Relaxed structures from a DFT study of Sb on B's site beside a vacancy of N in free-standing monolayer h-BN

They can include metastable forms and reference structures, such as a clean host or a free molecule. Learned potentials proposed many of the starting structures, and made any amorphous part.

A slab (B80N80Sb, charge -2, net moment 1 μB), relaxed in r2SCAN+rVV10:
161
Lattice="22.4948 0 0 -11.2474 19.4811 0 0 0 16" pbc="T T F"
N 7.512 1.444 7.017
N 10.002 1.444 6.964
N 12.494 1.444 6.965
N 14.984 1.444 7.022
B 8.754 2.168 7.004
B 11.248 2.168 6.978
B 13.742 2.168 7.006
N 8.752 3.614 7.048
N 11.248 3.615 7.022
N -1.247 16.584 7.036
N 1.248 16.584 7.038
B -2.497 17.308 7.033
B 0.001 17.308 7.006
B 2.498 17.308 7.037
N -2.492 18.753 6.985
N 0 18.753 6.962
N 2.492 18.753 6.989
B -3.741 19.478 7.02
B -1.247 19.478 6.964
B 1.248 19.478 6.965
B 3.742 19.478 7.025
B 6.264 2.166 7.106
B 16.232 2.166 7.111
N 13.743 3.614 7.05
B 7.501 4.335 7.127
B 9.999 4.338 7.065
B 12.497 4.338 7.066
B 14.994 4.335 7.129
N 9.999 5.782 7.137
N 12.496 5.782 7.137
N 0.001 14.417 7.142
B -1.248 15.141 7.111
B 1.249 15.141 7.112
N -3.742 16.585 7.097
N 3.743 16.585 7.102
B -4.994 17.31 7.142
B 4.995 17.31 7.148
N -4.98 18.753 7.085
N 4.981 18.753 7.092
N 5.031 1.444 7.176
N 17.464 1.444 7.183
N 6.257 3.613 7.155
N 16.238 3.614 7.158
N 7.502 5.78 7.193
N 14.994 5.78 7.194
B 8.75 6.504 7.197
B 11.248 6.506 7.174
B 13.746 6.504 7.197
B -2.496 12.977 7.241
B 0 12.974 7.227
B 2.497 12.977 7.243
N -4.993 14.424 7.248
N -2.495 14.418 7.165
N 2.496 14.419 7.167
B -3.746 15.144 7.167
B 3.747 15.144 7.171
B -6.229 19.476 7.193
B 6.229 19.476 7.201
B 5.006 4.33 7.294
B 17.49 4.33 7.298
N 5.005 5.774 7.331
N 17.491 5.774 7.333
B 6.251 6.497 7.278
B 16.245 6.497 7.279
N 6.251 7.941 7.318
N 8.751 7.947 7.268
N 11.248 7.949 7.255
N 13.745 7.947 7.267
N 16.244 7.941 7.317
B 7.5 8.668 7.313
B 9.999 8.674 7.297
B 12.497 8.674 7.297
B 14.996 8.668 7.312
B -3.745 10.814 7.342
B -1.247 10.808 7.35
B 3.746 10.814 7.343
N -3.745 12.257 7.291
N -1.248 12.251 7.27
N 1.249 12.251 7.27
N 3.746 12.257 7.293
B -4.996 12.985 7.297
B 4.997 12.985 7.3
N 4.994 14.425 7.252
B -6.244 15.153 7.305
B 6.245 15.153 7.31
N -6.235 16.59 7.262
N 6.236 16.59 7.268
B 3.794 2.163 7.372
B 18.701 2.163 7.38
N 3.769 3.61 7.416
N 18.726 3.61 7.421
B 3.749 6.482 7.427
B 18.747 6.482 7.428
N -3.748 7.928 7.41
N 3.749 7.928 7.41
B -2.495 8.64 7.435
B 2.496 8.64 7.435
B -4.997 8.655 7.361
B 4.998 8.655 7.361
N -4.998 10.099 7.354
N -2.496 10.087 7.377
N 0 10.083 7.394
N 2.497 10.087 7.378
N 4.998 10.099 7.355
N 7.501 10.111 7.356
N 9.999 10.116 7.372
N 12.496 10.116 7.371
N 14.995 10.111 7.354
B -6.248 10.828 7.354
B 1.248 10.808 7.35
B 6.248 10.828 7.355
B 8.75 10.841 7.39
B 11.248 10.846 7.412
B 13.745 10.841 7.389
N -6.247 12.269 7.351
N 6.248 12.269 7.353
N 8.75 12.283 7.442
N 13.745 12.283 7.44
B -7.498 13.002 7.4
B 7.499 13.002 7.403
N -7.495 14.44 7.406
N 7.496 14.441 7.41
B -7.486 17.318 7.397
B 7.487 17.318 7.405
N -7.45 18.754 7.359
N 7.451 18.754 7.368
N -2.504 5.756 7.544
N 2.505 5.756 7.543
N -1.247 7.912 7.507
N 1.248 7.912 7.507
B 0 8.637 7.476
N 11.248 12.286 7.493
B 10 13.02 7.512
B 12.496 13.02 7.51
B -8.745 15.181 7.523
B 8.746 15.181 7.527
N 2.594 1.444 7.604
N 19.9 1.444 7.615
B 2.51 4.306 7.607
B 19.985 4.307 7.611
B -1.246 6.461 7.591
B 1.247 6.461 7.59
N 9.999 14.459 7.594
N 12.497 14.459 7.592
N -8.733 16.613 7.566
N 8.734 16.613 7.572
N 0 5.727 7.69
B 11.248 15.211 7.682
B -8.686 19.46 7.653
B 8.687 19.461 7.663
N 11.248 16.643 7.84
B -9.974 17.386 7.819
B 9.976 17.386 7.824
N -1.286 3.576 7.883
N 1.287 3.575 7.879
B 0 4.269 7.856
N -9.869 18.786 7.984
N 9.87 18.786 7.993
B 1.427 2.128 8.06
B 21.067 2.129 8.069
Sb 0.002 0.72 9.038

A slab (B80N80Sb, charge +1), relaxed in HSE06:
161
Lattice="22.4557 0 0 -11.2278 19.4472 0 0 0 16" pbc="T T F"
B 7.488 0.002 7.147
B 9.981 0.003 7.114
B 12.475 0.003 7.116
N 9.978 1.444 7.125
N 12.478 1.444 7.126
B 11.228 2.164 7.136
N -1.248 16.567 7.137
N 1.248 16.567 7.139
B -2.495 17.287 7.14
B 0 17.288 7.124
B 2.495 17.287 7.143
N -2.496 18.73 7.123
N 0 18.73 7.109
N 2.496 18.729 7.125
B 14.967 0.002 7.151
N 7.478 1.444 7.16
N 14.978 1.444 7.163
B 6.235 2.164 7.215
B 8.731 2.164 7.152
B 13.724 2.164 7.154
B 16.221 2.164 7.218
N 6.232 3.602 7.239
N 8.73 3.604 7.184
N 11.228 3.604 7.169
N 13.726 3.604 7.185
N 16.224 3.602 7.241
B 7.487 4.325 7.224
B 9.981 4.325 7.194
B 12.475 4.325 7.195
B 14.969 4.325 7.225
N 9.98 5.764 7.238
N 12.476 5.764 7.238
N -1.248 12.245 7.248
N 1.248 12.245 7.249
B -2.496 12.966 7.24
B 0 12.966 7.226
B 2.496 12.966 7.243
N -2.496 14.406 7.202
N 0 14.406 7.186
N 2.496 14.406 7.206
B -3.743 15.124 7.211
B -1.248 15.126 7.172
B 1.248 15.126 7.174
B 3.743 15.124 7.216
N -3.744 16.567 7.175
N 3.744 16.567 7.18
B -4.989 17.284 7.207
B 4.989 17.284 7.212
N -4.989 18.728 7.178
N 4.989 18.728 7.183
B -6.225 19.445 7.246
N 4.974 1.443 7.263
N 17.481 1.443 7.267
N 3.733 3.598 7.345
N 18.723 3.598 7.348
B 4.995 4.326 7.292
B 17.461 4.326 7.294
N 4.988 5.761 7.304
N 7.484 5.763 7.258
N 14.972 5.763 7.258
N 17.468 5.761 7.305
B 3.748 6.488 7.333
B 6.241 6.486 7.29
B 8.735 6.485 7.267
B 11.228 6.485 7.26
B 13.721 6.485 7.266
B 16.214 6.486 7.289
B 18.707 6.488 7.333
N -3.743 7.923 7.325
N -1.248 7.924 7.345
N 1.248 7.924 7.345
N 3.743 7.923 7.326
N 6.238 7.923 7.31
N 8.733 7.924 7.308
N 11.228 7.925 7.31
N 13.722 7.924 7.307
N 16.217 7.923 7.309
B -4.994 8.646 7.316
B -2.499 8.649 7.324
B 0 8.649 7.331
B 2.499 8.649 7.325
B 4.994 8.646 7.318
B 7.488 8.646 7.322
B 9.981 8.646 7.332
B 12.474 8.646 7.331
B 14.968 8.646 7.32
N -4.991 10.084 7.315
N -2.496 10.084 7.301
N 0 10.084 7.299
N 2.496 10.084 7.302
N 4.991 10.084 7.318
N 7.487 10.085 7.348
N 14.969 10.085 7.345
B -6.24 10.805 7.331
B -3.745 10.806 7.296
B -1.249 10.807 7.283
B 1.249 10.807 7.284
B 3.745 10.806 7.299
B 6.24 10.805 7.334
N -6.24 12.245 7.331
N -3.744 12.245 7.273
N 3.744 12.245 7.277
N 6.239 12.245 7.336
B -4.992 12.964 7.289
B 4.992 12.964 7.294
N -4.992 14.405 7.264
N 4.991 14.405 7.27
B -6.237 15.121 7.31
B 6.237 15.121 7.316
N -6.237 16.564 7.288
N 6.237 16.564 7.294
N -7.465 18.723 7.349
B 6.225 19.445 7.251
B 3.742 2.166 7.354
B 18.713 2.166 7.357
B 2.507 4.334 7.395
B 19.949 4.334 7.397
N -2.493 5.761 7.371
N 0 5.767 7.404
N 2.493 5.761 7.37
B -1.252 6.495 7.376
B 1.252 6.495 7.375
N 9.981 10.086 7.38
N 12.475 10.086 7.378
B 8.735 10.806 7.382
B 11.228 10.806 7.408
B 13.721 10.806 7.379
N 8.735 12.248 7.418
N 13.72 12.248 7.414
B -7.487 12.964 7.377
B 7.487 12.964 7.382
N -7.487 14.407 7.383
N 7.487 14.407 7.389
B -7.477 17.275 7.388
B 7.477 17.275 7.394
N 7.465 18.723 7.354
N 2.458 1.431 7.486
N 19.998 1.431 7.489
B 1.278 2.208 7.526
B 21.178 2.208 7.527
N -1.234 3.602 7.472
N 1.234 3.602 7.47
B 0 4.352 7.452
N 11.228 12.248 7.468
B 9.982 12.967 7.479
B 12.474 12.967 7.477
N 12.474 14.412 7.549
B -8.731 15.121 7.482
B 8.731 15.121 7.487
N -8.728 16.566 7.522
N 8.728 16.566 7.526
N 9.982 14.412 7.551
B 11.228 15.132 7.637
B -8.68 19.417 7.584
B 8.681 19.417 7.587
N 11.228 16.58 7.805
B -9.957 17.276 7.768
B 9.957 17.276 7.77
N -9.846 18.707 7.952
N 9.847 18.707 7.955
Sb 0.001 0.358 8.891

A slab (B80N80Sb, net moment 1 μB), relaxed in HSE06:
161
Lattice="22.4557 0 0 -11.2278 19.4472 0 0 0 16" pbc="T T F"
B 7.497 -0.001 7.117
B 9.984 0 7.073
B 12.472 0 7.073
B 14.959 -0.001 7.117
N 7.497 1.443 7.121
N 9.984 1.443 7.078
N 12.472 1.443 7.077
N 14.959 1.443 7.119
B 8.74 2.166 7.112
B 11.228 2.166 7.09
B 13.716 2.166 7.109
N 11.228 3.609 7.128
N 13.719 3.608 7.148
N -1.246 16.559 7.125
N 1.246 16.558 7.126
B -2.491 17.281 7.123
B 0 17.281 7.102
B 2.492 17.281 7.125
N -2.488 18.724 7.089
N 0 18.723 7.07
N 2.488 18.723 7.089
B 6.256 2.165 7.195
B 16.2 2.165 7.191
N 6.246 3.607 7.235
N 8.737 3.608 7.152
N 16.21 3.607 7.229
B 7.492 4.33 7.214
B 9.983 4.331 7.165
B 12.473 4.331 7.162
B 14.964 4.33 7.208
N 9.982 5.772 7.224
N 12.474 5.772 7.221
N -2.493 14.397 7.225
N 0 14.395 7.208
N 2.493 14.397 7.23
B -3.74 15.119 7.228
B -1.246 15.118 7.183
B 1.247 15.118 7.185
B 3.74 15.119 7.233
N -3.737 16.56 7.173
N 3.737 16.559 7.176
B -4.983 17.281 7.209
B 4.983 17.281 7.212
N -4.972 18.723 7.166
N 4.972 18.723 7.166
N 5.016 1.443 7.253
N 17.44 1.442 7.25
B 5.003 4.326 7.34
B 17.453 4.326 7.333
N 7.489 5.77 7.267
N 14.967 5.77 7.259
B 6.243 6.488 7.331
B 8.736 6.493 7.271
B 11.228 6.494 7.252
B 13.72 6.493 7.265
B 16.213 6.488 7.322
N 8.735 7.933 7.328
N 11.228 7.934 7.317
N 13.721 7.933 7.321
B 12.474 8.657 7.348
N -3.741 12.238 7.326
N -1.246 12.234 7.308
N 1.247 12.234 7.311
N 3.741 12.238 7.334
B -4.989 12.963 7.333
B -2.493 12.957 7.285
B 0 12.955 7.275
B 2.494 12.957 7.291
B 4.989 12.963 7.341
N -4.987 14.401 7.294
N 4.987 14.401 7.301
B -6.234 15.125 7.344
B 6.234 15.124 7.349
N -6.227 16.562 7.309
N 6.227 16.562 7.313
B -6.211 19.444 7.253
B 6.211 19.444 7.252
B 3.788 2.165 7.402
B 18.668 2.165 7.399
N 3.757 3.603 7.432
N 18.699 3.603 7.427
N 4.996 5.764 7.371
N 17.46 5.764 7.362
B 3.747 6.477 7.443
B 18.709 6.477 7.435
N -3.743 7.916 7.422
N 3.744 7.917 7.431
N 6.241 7.928 7.363
N 16.215 7.928 7.353
B -4.991 8.643 7.384
B -2.494 8.633 7.44
B 2.494 8.633 7.446
B 4.992 8.643 7.394
B 7.488 8.653 7.361
B 9.982 8.657 7.352
B 14.968 8.653 7.352
N -4.991 10.083 7.378
N -2.494 10.073 7.393
N 0 10.069 7.409
N 2.494 10.073 7.4
N 4.991 10.083 7.388
N 7.488 10.093 7.395
N 9.982 10.097 7.412
N 12.474 10.097 7.409
N 14.968 10.093 7.386
B -6.239 10.809 7.381
B -3.741 10.798 7.366
B -1.247 10.794 7.372
B 1.247 10.794 7.375
B 3.741 10.799 7.375
B 6.239 10.809 7.391
B 8.735 10.819 7.425
B 11.228 10.822 7.445
B 13.721 10.819 7.419
N -6.238 12.249 7.379
N 6.238 12.248 7.388
B -7.486 12.975 7.424
B 7.486 12.975 7.431
N -7.484 14.415 7.43
N 7.485 14.415 7.436
B -7.471 17.283 7.423
B 7.471 17.283 7.425
N -7.44 18.721 7.385
N 7.44 18.721 7.385
N -2.499 5.749 7.526
N 2.499 5.749 7.532
N -1.247 7.905 7.497
N 1.247 7.905 7.5
B 0 8.629 7.474
N 8.736 12.26 7.467
N 11.228 12.263 7.513
N 13.72 12.26 7.461
B 9.982 12.989 7.529
B 12.474 12.989 7.526
B -8.73 15.145 7.534
B 8.731 15.145 7.537
N 2.56 1.437 7.582
N 19.896 1.437 7.581
B 2.511 4.312 7.572
B 19.945 4.312 7.568
N 0 5.731 7.636
B -1.248 6.464 7.561
B 1.248 6.464 7.564
N 9.982 14.43 7.603
N 12.474 14.43 7.6
N -8.723 16.583 7.572
N 8.723 16.583 7.574
B -8.661 19.425 7.64
B 8.661 19.425 7.64
B 0 4.292 7.746
B 11.228 15.167 7.685
N -1.265 3.575 7.761
N 1.265 3.575 7.763
N 11.228 16.608 7.838
B -9.957 17.327 7.809
B 9.958 17.327 7.809
B 1.377 2.156 7.865
B 21.078 2.156 7.864
N -9.848 18.744 7.967
N 9.849 18.744 7.967
Sb 0 0.546 8.93

A slab (B80N80Sb, net moment 1 μB), relaxed in HSE06:
161
Lattice="22.4557 0 0 -11.2278 19.4472 0 0 0 16" pbc="T T F"
N 9.983 1.44 7.016
N 12.474 1.441 7.001
B 11.228 2.164 7.017
B 13.718 2.164 7.05
N 0 18.72 7.006
N 2.49 18.721 7.021
B -1.245 19.443 7.023
B 1.245 19.444 7.001
N 7.496 1.439 7.113
N 14.962 1.441 7.075
B 8.739 2.163 7.069
N 8.736 3.606 7.1
N 11.229 3.607 7.055
N 13.721 3.607 7.097
B 9.982 4.329 7.098
B 12.475 4.329 7.102
B 1.247 15.114 7.145
N -1.246 16.555 7.106
N 1.247 16.555 7.07
N 3.739 16.557 7.12
B -2.492 17.277 7.123
B 0 17.277 7.054
B 2.493 17.278 7.062
N -2.489 18.72 7.071
N 4.976 18.722 7.133
B -3.732 19.442 7.123
B 3.734 19.444 7.066
B 6.255 2.161 7.212
B 16.202 2.164 7.181
N 6.245 3.603 7.239
N 16.212 3.605 7.234
B 7.491 4.326 7.183
B 14.966 4.328 7.192
N 7.488 5.767 7.227
N 9.982 5.77 7.159
N 12.475 5.77 7.172
B 8.736 6.49 7.216
B 11.229 6.492 7.198
B 13.721 6.491 7.25
N 0.001 14.392 7.196
N 2.494 14.393 7.185
B -1.246 15.114 7.185
B 3.741 15.116 7.182
N -3.737 16.556 7.21
B 4.986 17.279 7.173
N -4.972 18.72 7.209
N 5.017 1.439 7.306
N 17.441 1.441 7.263
N 14.968 5.767 7.262
B 6.243 6.485 7.311
N 6.241 7.924 7.333
N 8.735 7.93 7.275
N 11.229 7.932 7.277
N 13.721 7.93 7.326
B 7.488 8.65 7.318
B 9.982 8.655 7.309
B 12.474 8.654 7.339
N 1.247 12.23 7.311
N 3.742 12.235 7.301
N 6.239 12.246 7.348
B -2.493 12.955 7.345
B 0.001 12.953 7.287
B 2.494 12.954 7.264
B 4.99 12.96 7.299
N -2.492 14.394 7.264
N 4.988 14.399 7.255
B -3.739 15.117 7.281
B 6.235 15.122 7.318
N 6.229 16.56 7.289
B -4.983 17.278 7.264
B -6.21 19.44 7.315
B 6.213 19.442 7.252
B 18.667 2.162 7.442
B 5.003 4.322 7.364
B 17.454 4.324 7.374
N 4.996 5.761 7.381
N 17.46 5.762 7.42
B 16.213 6.486 7.363
N 3.744 7.913 7.443
N 16.215 7.924 7.413
B 4.992 8.64 7.378
B 14.968 8.649 7.395
N 2.494 10.07 7.41
N 4.991 10.079 7.361
N 7.488 10.09 7.352
N 9.982 10.095 7.383
N 12.474 10.094 7.419
N 14.968 10.089 7.447
B -1.246 10.792 7.438
B 1.247 10.791 7.397
B 3.742 10.795 7.357
B 6.239 10.806 7.353
B 8.736 10.817 7.392
B 11.228 10.819 7.443
N -3.739 12.236 7.411
N -1.245 12.231 7.356
N 8.736 12.257 7.446
B -4.987 12.96 7.42
B 7.487 12.973 7.403
N -4.985 14.399 7.374
N 7.485 14.413 7.416
B -6.232 15.122 7.427
N -6.226 16.559 7.387
B 7.471 17.281 7.431
N 7.44 18.719 7.406
B 3.789 2.161 7.468
N 3.759 3.599 7.488
N 18.698 3.6 7.483
B 3.747 6.474 7.471
B 18.709 6.474 7.517
N -3.743 7.914 7.515
B -2.494 8.63 7.534
B 0.001 8.627 7.543
B 2.495 8.63 7.473
B 17.464 8.64 7.469
N -4.99 10.08 7.472
N -2.493 10.071 7.484
N 0.001 10.067 7.464
B -6.238 10.806 7.466
B -3.74 10.796 7.459
B 13.721 10.816 7.464
N -6.237 12.246 7.47
N 11.227 12.259 7.53
N 13.72 12.256 7.523
B -7.485 12.972 7.505
B 9.982 12.986 7.533
N -7.483 14.412 7.516
B 8.73 15.142 7.543
B -7.47 17.28 7.505
N -7.438 18.718 7.467
N 19.893 1.434 7.638
B 2.513 4.309 7.638
B 19.944 4.308 7.644
N -2.5 5.746 7.614
N 2.501 5.746 7.588
B 1.25 6.461 7.631
N -1.246 7.902 7.587
N 1.248 7.902 7.558
B 12.473 12.986 7.572
N 9.981 14.427 7.621
B -8.73 15.141 7.611
N 8.722 16.58 7.594
N 2.563 1.433 7.666
N 0.001 5.728 7.719
B -1.248 6.462 7.65
N 12.473 14.426 7.659
B 11.226 15.163 7.729
N -8.722 16.579 7.653
B -8.66 19.422 7.722
B 8.658 19.421 7.686
N -1.266 3.571 7.839
N 1.267 3.572 7.842
B 0.001 4.288 7.827
B 1.38 2.153 7.946
B 21.074 2.152 7.933
N 11.225 16.604 7.893
B -9.959 17.323 7.88
B 9.953 17.322 7.853
N -9.85 18.74 8.043
N 9.842 18.739 8.023
Sb -0.01 0.538 8.999

A slab (B80N80Sb, charge -1), relaxed in HSE06:
161
Lattice="22.4557 0 0 -11.2278 19.4472 0 0 0 16" pbc="T T F"
N 7.5 1.44 7.024
N 9.985 1.44 6.981
N 12.471 1.44 6.983
N 14.956 1.44 7.028
B 8.739 2.163 7.016
B 11.228 2.164 6.997
B 13.717 2.163 7.02
N 11.228 3.608 7.042
B 0 17.277 7.032
N -2.487 18.719 7.003
N 0 18.719 6.985
N 2.487 18.719 7.002
B -3.734 19.442 7.03
B -1.245 19.443 6.984
B 1.245 19.443 6.984
B 3.734 19.443 7.03
B 6.254 2.162 7.108
B 16.202 2.162 7.113
N 8.737 3.607 7.061
N 13.719 3.608 7.067
B 7.488 4.327 7.135
B 9.982 4.329 7.082
B 12.474 4.33 7.086
B 14.967 4.327 7.144
B -1.246 15.113 7.145
B 1.246 15.113 7.14
N -3.735 16.555 7.119
N -1.245 16.553 7.066
N 1.245 16.554 7.063
N 3.735 16.555 7.112
B -2.492 17.277 7.057
B 2.492 17.277 7.053
B 4.985 17.279 7.149
N -4.971 18.719 7.092
N 4.971 18.719 7.09
N 5.025 1.44 7.175
N 17.431 1.441 7.178
N 6.247 3.607 7.157
N 16.209 3.607 7.165
N 7.489 5.769 7.202
N 9.982 5.772 7.154
N 12.474 5.772 7.159
N 14.967 5.769 7.214
B 8.734 6.492 7.211
B 11.228 6.494 7.194
B 13.721 6.492 7.221
N -2.491 14.392 7.201
N 0 14.391 7.177
N 2.491 14.392 7.191
B -3.74 15.117 7.196
B 3.74 15.117 7.185
B -4.985 17.279 7.155
B -6.217 19.441 7.196
B 6.217 19.441 7.196
B 4.997 4.322 7.294
B 17.458 4.322 7.302
N 4.996 5.764 7.333
N 17.46 5.764 7.347
B 6.24 6.485 7.285
B 16.216 6.485 7.301
N 6.24 7.927 7.327
N 8.735 7.933 7.282
N 11.228 7.935 7.276
N 13.721 7.933 7.294
N 16.215 7.927 7.347
B 7.487 8.652 7.325
B 9.981 8.658 7.314
B 12.474 8.658 7.321
B 14.969 8.652 7.343
N -3.739 12.235 7.332
N -1.246 12.229 7.312
N 1.246 12.229 7.304
N 3.739 12.234 7.313
B -4.987 12.961 7.331
B -2.493 12.953 7.282
B 0 12.951 7.264
B 2.492 12.953 7.269
B 4.987 12.961 7.312
N -4.984 14.398 7.276
N 4.984 14.398 7.26
B -6.234 15.126 7.322
B 6.234 15.126 7.31
N -6.224 16.559 7.272
N 6.224 16.56 7.263
B 3.791 2.158 7.37
B 18.665 2.159 7.372
N 3.763 3.603 7.411
N 18.693 3.603 7.416
B 3.742 6.469 7.431
B 18.714 6.469 7.445
N -3.743 7.913 7.44
N 3.743 7.913 7.421
B -4.989 8.639 7.395
B 4.989 8.639 7.373
N -4.989 10.08 7.393
N -2.492 10.068 7.417
N 0 10.065 7.428
N 2.492 10.068 7.402
N 4.989 10.08 7.37
N 7.487 10.092 7.367
N 9.982 10.098 7.386
N 12.474 10.098 7.394
N 14.968 10.092 7.386
B -6.237 10.808 7.389
B -3.739 10.794 7.383
B -1.246 10.788 7.389
B 1.246 10.788 7.381
B 3.739 10.794 7.363
B 6.237 10.808 7.367
B 8.735 10.822 7.401
B 11.228 10.827 7.428
B 13.721 10.822 7.414
N -6.237 12.247 7.382
N 6.237 12.247 7.362
N 8.735 12.261 7.447
B -7.486 12.979 7.422
B 7.486 12.979 7.407
N -7.482 14.415 7.42
N 7.482 14.415 7.408
B -7.473 17.288 7.4
B 7.473 17.288 7.394
N -7.436 18.72 7.361
N 7.436 18.72 7.359
N 2.501 5.745 7.543
N -1.245 7.897 7.531
N 1.246 7.897 7.524
B -2.491 8.624 7.467
B 0 8.62 7.502
B 2.491 8.624 7.452
N 11.228 12.265 7.502
N 13.721 12.261 7.459
B 9.982 12.998 7.514
B 12.473 12.998 7.52
B -8.731 15.155 7.527
B 8.73 15.155 7.519
N 2.594 1.441 7.605
N 19.862 1.44 7.604
B 2.506 4.297 7.602
B 19.951 4.297 7.607
N -2.5 5.745 7.552
B -1.244 6.448 7.602
B 1.244 6.448 7.597
N 9.981 14.434 7.588
N 12.474 14.434 7.593
N -8.719 16.584 7.564
N 8.719 16.584 7.558
N 0 5.714 7.692
B 11.228 15.186 7.673
B -8.671 19.426 7.651
B 8.67 19.426 7.65
B 0 4.257 7.847
N 11.227 16.615 7.823
B -9.958 17.356 7.808
B 9.957 17.356 7.806
N -1.285 3.567 7.87
N 1.286 3.567 7.869
N -9.854 18.755 7.975
N 9.854 18.754 7.976
B 1.428 2.123 8.052
B 21.029 2.122 8.05
Sb 0 0.717 9.019

A slab (B80N80Sb, charge +1), relaxed in rev-vdW-DF2:
161
Lattice="22.5838 0 0 -11.2919 19.5581 0 0 0 16" pbc="T T F"
B 7.531 0 7.129
B 10.038 0.001 7.088
B 12.546 0.001 7.086
B 15.054 0 7.123
N 7.521 1.45 7.141
N 10.035 1.45 7.099
N 12.549 1.45 7.098
N 15.064 1.45 7.139
B 8.781 2.175 7.127
B 11.292 2.175 7.107
B 13.803 2.175 7.128
N 11.292 3.623 7.136
N 0 14.486 7.142
B -1.255 15.21 7.136
B 1.256 15.21 7.129
N -1.255 16.66 7.105
N 1.256 16.66 7.1
N 3.767 16.66 7.14
B -2.51 17.384 7.115
B 0 17.384 7.09
B 2.51 17.384 7.106
N -2.51 18.834 7.1
N 0 18.835 7.079
N 2.511 18.835 7.094
B 6.271 2.174 7.199
B 16.313 2.175 7.2
N 6.268 3.621 7.218
N 8.78 3.623 7.154
N 13.804 3.623 7.158
N 16.316 3.621 7.225
B 7.53 4.348 7.193
B 10.038 4.348 7.158
B 12.546 4.348 7.162
B 15.054 4.348 7.203
N 7.527 5.794 7.218
N 10.037 5.795 7.195
N 12.547 5.795 7.201
N 15.057 5.794 7.234
B 6.277 6.521 7.249
B 8.785 6.521 7.22
B 11.292 6.521 7.216
B 13.8 6.521 7.233
B -1.255 10.866 7.247
B 1.256 10.866 7.238
B 3.767 10.866 7.246
N -3.765 12.313 7.243
N -1.255 12.312 7.207
N 1.255 12.312 7.199
N 3.766 12.313 7.222
B -2.51 13.037 7.205
B 0 13.038 7.181
B 2.511 13.037 7.191
B 5.021 13.036 7.241
N -5.02 14.485 7.243
N -2.51 14.486 7.17
N 2.511 14.486 7.157
N 5.021 14.486 7.223
B -3.765 15.209 7.186
B 3.766 15.209 7.17
N -3.766 16.659 7.154
B -5.018 17.38 7.194
B 5.019 17.38 7.179
N -5.018 18.833 7.166
N 5.018 18.834 7.156
B -6.261 19.553 7.24
B 6.262 19.553 7.232
N 5.004 1.449 7.255
N 17.58 1.449 7.253
N 3.755 3.617 7.339
N 18.829 3.617 7.345
B 5.024 4.349 7.273
B 17.561 4.349 7.284
N 5.017 5.792 7.276
N 17.567 5.792 7.294
B 3.77 6.523 7.306
B 16.307 6.521 7.27
B 18.814 6.523 7.324
N -3.764 7.966 7.309
N -1.255 7.966 7.328
N 1.256 7.966 7.319
N 3.765 7.966 7.287
N 6.274 7.967 7.261
N 8.783 7.968 7.255
N 11.292 7.969 7.261
N 13.801 7.968 7.271
N 16.31 7.967 7.286
B -2.513 8.695 7.304
B 0 8.696 7.304
B 2.513 8.695 7.287
B 5.023 8.694 7.269
B 7.531 8.694 7.268
B 10.039 8.694 7.28
B 12.546 8.694 7.289
B 15.053 8.694 7.29
B 17.562 8.694 7.295
N -5.02 10.14 7.289
N -2.51 10.139 7.272
N 0 10.139 7.261
N 2.51 10.139 7.255
N 5.02 10.14 7.262
N 7.53 10.142 7.292
N 10.038 10.142 7.33
N 12.546 10.142 7.34
N 15.054 10.142 7.316
B -3.766 10.866 7.268
B 6.276 10.866 7.279
B 8.785 10.867 7.332
B 13.799 10.867 7.349
B 16.308 10.865 7.305
N -6.275 12.314 7.308
N 6.276 12.314 7.283
B -5.02 13.036 7.264
B 7.53 13.037 7.338
B -6.273 15.206 7.299
B 6.274 15.206 7.28
N -6.273 16.656 7.281
N 6.274 16.657 7.265
N 7.508 18.827 7.344
B 3.766 2.176 7.351
B 18.818 2.177 7.351
B 2.522 4.357 7.394
B 20.063 4.357 7.402
N -2.507 5.792 7.37
N 0 5.797 7.404
N 2.508 5.792 7.358
B -1.259 6.529 7.37
B 1.26 6.529 7.363
B 11.292 10.867 7.369
N 8.786 12.317 7.376
N 11.292 12.317 7.439
N 13.799 12.317 7.393
B 15.054 13.037 7.359
N -7.53 14.488 7.374
N 7.531 14.488 7.356
B -7.52 17.372 7.39
B 7.521 17.372 7.378
N -7.507 18.827 7.352
N 2.477 1.436 7.491
N 20.107 1.436 7.489
B 1.29 2.216 7.537
B 21.294 2.216 7.537
N -1.242 3.619 7.485
N 1.243 3.619 7.482
B 0 4.373 7.461
B 10.039 13.041 7.451
B 12.545 13.04 7.459
N 10.039 14.493 7.537
N 12.544 14.493 7.544
B -8.781 15.207 7.481
B 8.782 15.207 7.469
N -8.778 16.66 7.529
N 8.779 16.66 7.52
B 11.292 15.217 7.636
B -8.729 19.526 7.594
B 8.729 19.526 7.59
N 11.291 16.672 7.817
B -10.015 17.374 7.784
B 10.014 17.374 7.78
N -9.899 18.811 7.969
N 9.898 18.81 7.967
Sb -0.001 0.373 8.921
